Relaxed surfaces of Zr3N8Sc4K (R-3m)

Miller indices refer to the conventional cell with roughly a = 3.2 Å, c = 65.5 Å. A slab's termination, or an adsorbate's site, needn't be the most stable one. Unless it was free, the lattice is the bulk crystal's, which may come from another functional.

A (0001) slab (2 K, 16 N, 8 Sc and 6 Zr atoms), relaxed in r2SCAN:
32
Lattice="3.2332 0 0 0 5.6 0 0 0 37.6551" pbc="T T F"
K 0 0.067 7.935
N 1.617 4.69 9.901
N 0 1.836 9.956
Zr 0 3.715 10.836
Zr 1.617 0.938 10.92
N 1.617 2.803 12.362
N 0 5.593 12.386
Sc 0 1.869 13.608
Sc 1.617 4.66 13.593
N 1.617 0.935 14.943
N 0 3.727 14.945
Sc 1.617 2.8 16.172
Sc 0 5.598 16.17
N 0 1.865 17.536
N 1.617 4.666 17.534
Zr 1.617 0.933 18.828
Zr 0 3.733 18.828
N 0 0.002 20.119
N 1.617 2.801 20.121
Sc 0 1.868 21.485
Sc 1.617 4.667 21.483
N 1.617 0.932 22.712
N 0 3.739 22.71
Sc 0 5.598 24.047
Sc 1.617 2.806 24.062
N 0 1.874 25.269
N 1.617 4.664 25.293
Zr 1.617 0.928 26.735
Zr 0 3.751 26.82
N 0 0.031 27.699
N 1.617 2.776 27.754
K 0 1.799 29.72

A (1 0 -1 10) slab (4 K, 32 N, 16 Sc and 12 Zr atoms), relaxed in r2SCAN:
64
Lattice="3.2332 0 0 0 23.9855 0 0 0 28.3955" pbc="T T F"
N 0 12.605 7.631
Zr 1.617 13.655 8.125
N 0 15.416 8.784
Sc 1.617 16.75 9.164
N 0 18.364 9.54
K 0 10.971 9.558
Sc 1.617 19.767 9.842
N 0 21.418 10.11
N 1.617 13.249 10.281
Zr 1.617 22.89 10.483
N 0 0.457 10.713
Zr 0 14.484 10.802
Sc 1.617 2.05 11.114
N 1.617 16.25 11.305
N 0 3.555 11.405
Sc 0 17.755 11.629
Sc 1.617 5.061 11.781
N 1.617 19.346 11.97
N 0 6.61 12.067
Sc 0 20.868 12.305
Zr 1.617 8.184 12.478
N 1.617 22.432 12.548
N 0 9.541 12.684
K 1.617 11.906 12.736
Zr 0 0.029 12.967
N 0 14.303 13.02
N 1.617 1.594 13.211
Zr 1.617 15.535 13.478
Sc 0 3.094 13.577
N 1.617 4.661 13.907
N 0 17.313 13.87
Sc 1.617 18.921 14.13
Sc 0 6.154 14.265
N 1.617 7.763 14.526
N 0 20.414 14.489
Sc 1.617 21.981 14.819
Zr 0 9.54 14.918
N 0 23.481 15.185
Zr 1.617 1.061 15.429
N 1.617 10.772 15.376
K 0 13.169 15.66
N 1.617 15.534 15.711
N 0 2.643 15.848
Zr 0 16.891 15.918
Sc 1.617 4.207 16.09
N 1.617 18.466 16.329
N 0 5.729 16.426
Sc 0 20.014 16.615
Sc 1.617 7.32 16.766
N 1.617 21.52 16.991
N 0 8.825 17.091
Sc 0 23.025 17.282
Zr 1.617 10.591 17.594
N 1.617 0.633 17.682
Zr 0 2.185 17.913
N 0 11.826 18.114
N 1.617 3.658 18.285
Sc 0 5.308 18.553
K 1.617 14.105 18.838
N 1.617 6.711 18.855
Sc 0 8.325 19.232
N 1.617 9.659 19.611
Zr 0 11.42 20.27
N 1.617 12.47 20.764
